Relaxed structures from a DFT study of Al(N(CH3)2)(CH3)2 adsorbed on Mo(321)

They can include metastable forms and reference structures, such as a clean host or a free molecule. Learned potentials proposed many of the starting structures, and made any amorphous part.

A slab (AlC4H12Mo66N), relaxed in rev-vdW-DF2 with the first 30 atoms held:
84
Lattice="9.9571 0 0 -1.9914 11.1768 0 0 0 25" pbc="T T F"
Mo 0 0 6
Mo 7.966 1.863 6
Mo 5.974 3.726 6
Mo 3.983 5.588 6
Mo 1.991 7.451 6
Mo 0 9.314 6
Mo 2.987 0.532 6.841
Mo 0.996 2.395 6.841
Mo 8.961 4.258 6.841
Mo 6.97 6.121 6.841
Mo 4.978 7.983 6.841
Mo 2.987 9.846 6.841
Mo 5.974 1.065 7.683
Mo 3.983 2.927 7.683
Mo 1.991 4.79 7.683
Mo 0 6.653 7.683
Mo 7.966 8.516 7.683
Mo 5.974 10.379 7.683
Mo 8.961 1.597 8.525
Mo 6.97 3.46 8.525
Mo 4.978 5.322 8.525
Mo 2.987 7.185 8.525
Mo 0.996 9.048 8.525
Mo -0.996 10.911 8.525
Mo 3.983 0.266 9.366
Mo 1.991 2.129 9.366
Mo 0 3.992 9.366
Mo 7.966 5.854 9.366
Mo 5.974 7.717 9.366
Mo 3.983 9.58 9.366
Mo 6.986 0.787 10.2
Mo 4.999 2.651 10.214
Mo 3.006 4.516 10.213
Mo 1.017 6.379 10.218
Mo -0.975 8.248 10.217
Mo 6.992 10.101 10.216
Mo 0.044 1.292 11.052
Mo 8.01 3.164 11.065
Mo 6.017 5.033 11.06
Mo 4.019 6.896 11.065
Mo 2.032 8.764 11.072
Mo 0.034 10.637 11.093
Mo 3.018 1.843 11.908
Mo 1.031 3.674 11.917
Mo -0.957 5.576 11.894
Mo 7.008 7.425 11.909
Mo 4.993 9.291 11.872
Mo 3.023 11.162 11.89
Mo 7.97 0.504 12.732
Mo 5.984 2.385 12.745
Mo 4.001 4.254 12.764
Mo 2.015 6.111 12.762
Mo 0.041 7.975 12.78
Mo 7.986 9.819 12.783
Mo 8.925 2.945 13.455
Mo 6.94 4.8 13.478
Mo 4.949 6.654 13.478
Mo 3.004 8.562 13.481
Mo 1.019 10.406 13.487
Mo 0.936 1.042 13.651
Mo 3.975 1.609 14.203
Mo 1.989 3.461 14.222
Mo -0.031 5.321 14.211
Mo 7.977 7.108 14.236
Mo 6.002 8.959 14.29
Mo 4.068 10.94 14.306
Al 8.661 0.11 15.345
N 0.438 0.744 15.906
H -0.567 10.038 15.967
H 5.983 0.984 16.067
H -0.338 2.68 16.336
C 7.058 0.872 16.414
C 6.633 9.292 16.454
C -0.62 10.974 16.543
H 2.389 0.233 16.583
H 7.312 1.934 16.569
H 7.515 8.646 16.611
C 0.412 1.969 16.716
H 1.404 2.477 16.693
H 5.722 8.713 16.72
H 6.699 10.059 17.251
H 6.977 0.368 17.391
H -0.932 10.742 17.581
H 0.185 1.743 17.778

A slab (AlC4H12Mo66N), relaxed in rev-vdW-DF2 with the first 30 atoms held:
84
Lattice="9.9571 0 0 -1.9914 11.1768 0 0 0 25" pbc="T T F"
Mo 0 0 6
Mo 7.966 1.863 6
Mo 5.974 3.726 6
Mo 3.983 5.588 6
Mo 1.991 7.451 6
Mo 0 9.314 6
Mo 2.987 0.532 6.841
Mo 0.996 2.395 6.841
Mo 8.961 4.258 6.841
Mo 6.97 6.121 6.841
Mo 4.978 7.983 6.841
Mo 2.987 9.846 6.841
Mo 5.974 1.065 7.683
Mo 3.983 2.927 7.683
Mo 1.991 4.79 7.683
Mo 0 6.653 7.683
Mo 7.966 8.516 7.683
Mo 5.974 10.379 7.683
Mo 8.961 1.597 8.525
Mo 6.97 3.46 8.525
Mo 4.978 5.322 8.525
Mo 2.987 7.185 8.525
Mo 0.996 9.048 8.525
Mo -0.996 10.911 8.525
Mo 3.983 0.266 9.366
Mo 1.991 2.129 9.366
Mo 0 3.992 9.366
Mo 7.966 5.854 9.366
Mo 5.974 7.717 9.366
Mo 3.983 9.58 9.366
Mo 6.992 0.794 10.214
Mo 4.998 2.657 10.218
Mo 3.001 4.515 10.22
Mo 1.017 6.373 10.206
Mo -0.971 8.246 10.216
Mo 6.993 10.105 10.217
Mo 0.044 1.308 11.072
Mo 8.01 3.171 11.071
Mo 6.013 5.025 11.066
Mo 4.024 6.883 11.074
Mo 2.037 8.746 11.072
Mo 0.041 10.622 11.06
Mo 3.021 1.845 11.913
Mo 1.019 3.717 11.894
Mo -0.97 5.573 11.867
Mo 6.997 7.435 11.9
Mo 5.016 9.295 11.904
Mo 3.023 11.153 11.894
Mo 0.009 7.966 12.739
Mo 8 0.521 12.764
Mo 6.01 2.373 12.773
Mo 3.999 4.228 12.793
Mo 1.995 6.1 12.806
Mo 7.989 9.839 12.769
Mo 0.985 1.089 13.482
Mo 8.963 2.968 13.477
Mo 6.963 4.806 13.475
Mo 4.949 6.653 13.484
Mo 2.951 8.521 13.49
Mo 0.968 10.389 13.468
Mo 4.004 1.53 14.227
Mo 7.909 7.186 14.21
Mo 5.954 9.033 14.222
Mo 3.962 10.88 14.215
Mo 2.061 3.433 14.315
Mo -0.025 5.347 14.305
Al 2.377 5.878 15.608
H 0.706 8.239 15.921
N 0.445 6.158 16.244
H 2.07 2.908 16.532
C 2.623 3.882 16.5
H 3.695 3.675 16.645
C 0.206 7.554 16.623
H -0.883 7.796 16.61
H 4.601 6.709 16.673
H 3.386 7.997 16.755
C 3.53 6.909 16.854
H -0.087 4.219 16.955
C -0.152 5.274 17.263
H 2.269 4.394 17.41
H 8.738 5.519 17.406
H 0.574 7.754 17.648
H 3.31 6.628 17.901
H 0.36 5.387 18.238

A slab (AlC4H12Mo66N), relaxed in rev-vdW-DF2 with the first 30 atoms held:
84
Lattice="9.9571 0 0 -1.9914 11.1768 0 0 0 25" pbc="T T F"
Mo 0 0 6
Mo 7.966 1.863 6
Mo 5.974 3.726 6
Mo 3.983 5.588 6
Mo 1.991 7.451 6
Mo 0 9.314 6
Mo 2.987 0.532 6.841
Mo 0.996 2.395 6.841
Mo 8.961 4.258 6.841
Mo 6.97 6.121 6.841
Mo 4.978 7.983 6.841
Mo 2.987 9.846 6.841
Mo 5.974 1.065 7.683
Mo 3.983 2.927 7.683
Mo 1.991 4.79 7.683
Mo 0 6.653 7.683
Mo 7.966 8.516 7.683
Mo 5.974 10.379 7.683
Mo 8.961 1.597 8.525
Mo 6.97 3.46 8.525
Mo 4.978 5.322 8.525
Mo 2.987 7.185 8.525
Mo 0.996 9.048 8.525
Mo -0.996 10.911 8.525
Mo 3.983 0.266 9.366
Mo 1.991 2.129 9.366
Mo 0 3.992 9.366
Mo 7.966 5.854 9.366
Mo 5.974 7.717 9.366
Mo 3.983 9.58 9.366
Mo 6.992 0.788 10.214
Mo 4.998 2.654 10.215
Mo 3.01 4.526 10.22
Mo 1.016 6.381 10.227
Mo -0.979 8.238 10.207
Mo 6.989 10.106 10.215
Mo 0.043 1.304 11.063
Mo 8.003 3.17 11.06
Mo 6.01 5.037 11.067
Mo 4.013 6.912 11.086
Mo 2.034 8.752 11.052
Mo 0.038 10.619 11.059
Mo 3.023 1.852 11.897
Mo 1.034 3.705 11.905
Mo -0.966 5.575 11.915
Mo 6.989 7.446 11.884
Mo 5.019 9.298 11.911
Mo 3.028 11.136 11.909
Mo 7.986 0.517 12.77
Mo 5.986 2.373 12.763
Mo 4.008 4.247 12.776
Mo 2.019 6.103 12.778
Mo 0.017 7.958 12.781
Mo 7.987 9.816 12.767
Mo 0.957 1.087 13.481
Mo 8.918 2.937 13.464
Mo 6.945 4.814 13.452
Mo 5.002 6.679 13.481
Mo 0.977 10.415 13.451
Mo 2.982 8.503 13.633
Mo 3.95 1.585 14.212
Mo 1.945 3.429 14.227
Mo 6.029 9.021 14.225
Mo 3.971 10.913 14.223
Mo -0.075 5.283 14.288
Mo 8.002 7.168 14.328
Al 0.699 8.289 15.345
H 2.62 5.915 15.787
N 2.571 8.037 15.831
C 8.821 5.882 16.216
H 4.154 6.678 16.291
H 7.851 6.406 16.443
C 3.047 6.751 16.361
H 2.693 10.085 16.411
H 8.602 4.825 16.46
C 3.051 9.089 16.741
H -1.351 8.943 16.838
H 4.159 9.105 16.772
C -0.254 9.003 16.941
H -0.422 6.272 16.96
H -0.013 10.075 17.035
H 2.765 6.639 17.428
H 2.682 8.929 17.773
H 0.031 8.501 17.881

A slab (AlC4H12Mo66N), relaxed in rev-vdW-DF2 with the first 30 atoms held:
84
Lattice="9.9571 0 0 -1.9914 11.1768 0 0 0 25" pbc="T T F"
Mo 0 0 6
Mo 7.966 1.863 6
Mo 5.974 3.726 6
Mo 3.983 5.588 6
Mo 1.991 7.451 6
Mo 0 9.314 6
Mo 2.987 0.532 6.841
Mo 0.996 2.395 6.841
Mo 8.961 4.258 6.841
Mo 6.97 6.121 6.841
Mo 4.978 7.983 6.841
Mo 2.987 9.846 6.841
Mo 5.974 1.065 7.683
Mo 3.983 2.927 7.683
Mo 1.991 4.79 7.683
Mo 0 6.653 7.683
Mo 7.966 8.516 7.683
Mo 5.974 10.379 7.683
Mo 8.961 1.597 8.525
Mo 6.97 3.46 8.525
Mo 4.978 5.322 8.525
Mo 2.987 7.185 8.525
Mo 0.996 9.048 8.525
Mo -0.996 10.911 8.525
Mo 3.983 0.266 9.366
Mo 1.991 2.129 9.366
Mo 0 3.992 9.366
Mo 7.966 5.854 9.366
Mo 5.974 7.717 9.366
Mo 3.983 9.58 9.366
Mo 6.993 0.791 10.217
Mo 5 2.657 10.214
Mo 3.007 4.519 10.218
Mo 1.01 6.378 10.219
Mo -0.975 8.236 10.206
Mo 6.995 10.108 10.216
Mo 0.041 1.308 11.06
Mo 8.01 3.171 11.072
Mo 6.019 5.034 11.071
Mo 4.021 6.888 11.067
Mo 2.033 8.746 11.074
Mo 0.045 10.609 11.071
Mo 3.023 1.84 11.894
Mo 1.03 3.708 11.913
Mo -0.972 5.58 11.894
Mo 6.995 7.436 11.867
Mo 5.006 9.298 11.9
Mo 3.024 11.158 11.904
Mo 7.974 9.829 12.739
Mo 7.989 0.525 12.769
Mo 6.008 2.384 12.764
Mo 4.019 4.237 12.773
Mo 2.007 6.091 12.794
Mo 0.004 7.964 12.805
Mo 0.968 1.076 13.468
Mo 8.95 2.952 13.482
Mo 6.971 4.831 13.477
Mo 4.972 6.669 13.475
Mo 2.958 8.516 13.484
Mo 0.96 10.384 13.49
Mo 3.962 1.567 14.215
Mo 2.012 3.393 14.228
Mo 5.918 9.05 14.209
Mo 3.962 10.896 14.222
Mo 0.068 5.296 14.315
Mo 7.941 7.213 14.305
Al 0.387 7.741 15.606
H -1.27 10.111 15.911
N 8.414 8.032 16.241
H 0.066 4.775 16.534
C 0.625 5.745 16.501
H 1.695 5.533 16.65
C 8.185 9.431 16.616
H 7.097 9.68 16.603
H 2.618 8.562 16.663
H 1.411 9.856 16.749
C 1.549 8.767 16.849
H 7.868 6.098 16.956
C 7.812 7.154 17.262
H 0.272 6.261 17.411
H 6.746 7.408 17.404
H -1.402 9.632 17.64
H 1.333 8.489 17.896
H 8.324 7.266 18.238

A slab (AlC4H12Mo66N), relaxed in rev-vdW-DF2 with the first 30 atoms held:
84
Lattice="9.9571 0 0 -1.9914 11.1768 0 0 0 25" pbc="T T F"
Mo 0 0 6
Mo 7.966 1.863 6
Mo 5.974 3.726 6
Mo 3.983 5.588 6
Mo 1.991 7.451 6
Mo 0 9.314 6
Mo 2.987 0.532 6.841
Mo 0.996 2.395 6.841
Mo 8.961 4.258 6.841
Mo 6.97 6.121 6.841
Mo 4.978 7.983 6.841
Mo 2.987 9.846 6.841
Mo 5.974 1.065 7.683
Mo 3.983 2.927 7.683
Mo 1.991 4.79 7.683
Mo 0 6.653 7.683
Mo 7.966 8.516 7.683
Mo 5.974 10.379 7.683
Mo 8.961 1.597 8.525
Mo 6.97 3.46 8.525
Mo 4.978 5.322 8.525
Mo 2.987 7.185 8.525
Mo 0.996 9.048 8.525
Mo -0.996 10.911 8.525
Mo 3.983 0.266 9.366
Mo 1.991 2.129 9.366
Mo 0 3.992 9.366
Mo 7.966 5.854 9.366
Mo 5.974 7.717 9.366
Mo 3.983 9.58 9.366
Mo 6.987 0.787 10.207
Mo 4.998 2.655 10.215
Mo 3.009 4.514 10.213
Mo 1.015 6.38 10.215
Mo -0.973 8.252 10.22
Mo 6.991 10.106 10.227
Mo 0.043 1.301 11.051
Mo 8.004 3.167 11.059
Mo 6.017 5.029 11.063
Mo 4.02 6.895 11.059
Mo 2.027 8.762 11.068
Mo 0.03 10.638 11.086
Mo 3.027 1.847 11.911
Mo 1.036 3.685 11.909
Mo -0.96 5.577 11.897
Mo 7.008 7.431 11.905
Mo 5.009 9.301 11.915
Mo 3.007 11.171 11.884
Mo 7.983 0.506 12.782
Mo 5.995 2.365 12.766
Mo 4.002 4.243 12.77
Mo 2.004 6.099 12.764
Mo 0.025 7.973 12.776
Mo 7.994 9.829 12.779
Mo 8.942 2.964 13.451
Mo 6.931 4.813 13.481
Mo 4.935 6.662 13.464
Mo 2.962 8.54 13.452
Mo 1.019 10.404 13.482
Mo 0.991 1.052 13.631
Mo 4.039 1.57 14.224
Mo 1.98 3.464 14.224
Mo -0.033 5.311 14.211
Mo 7.918 7.155 14.227
Mo 5.898 9.007 14.289
Mo 4.02 10.893 14.327
Al 8.67 0.836 15.346
N 0.587 0.595 15.829
H -1.35 9.65 15.794
C 4.831 9.603 16.217
H 0.184 10.419 16.292
H 0.706 2.647 16.398
H 3.869 10.14 16.441
C -0.924 10.489 16.364
H 4.597 8.549 16.459
C 1.068 1.654 16.731
H 6.622 1.492 16.846
H 2.177 1.672 16.757
C 7.719 1.55 16.946
H 7.964 2.621 17.041
H 5.549 9.982 16.962
H -1.201 10.382 17.433
H 0.706 1.499 17.766
H 8.005 1.046 17.885
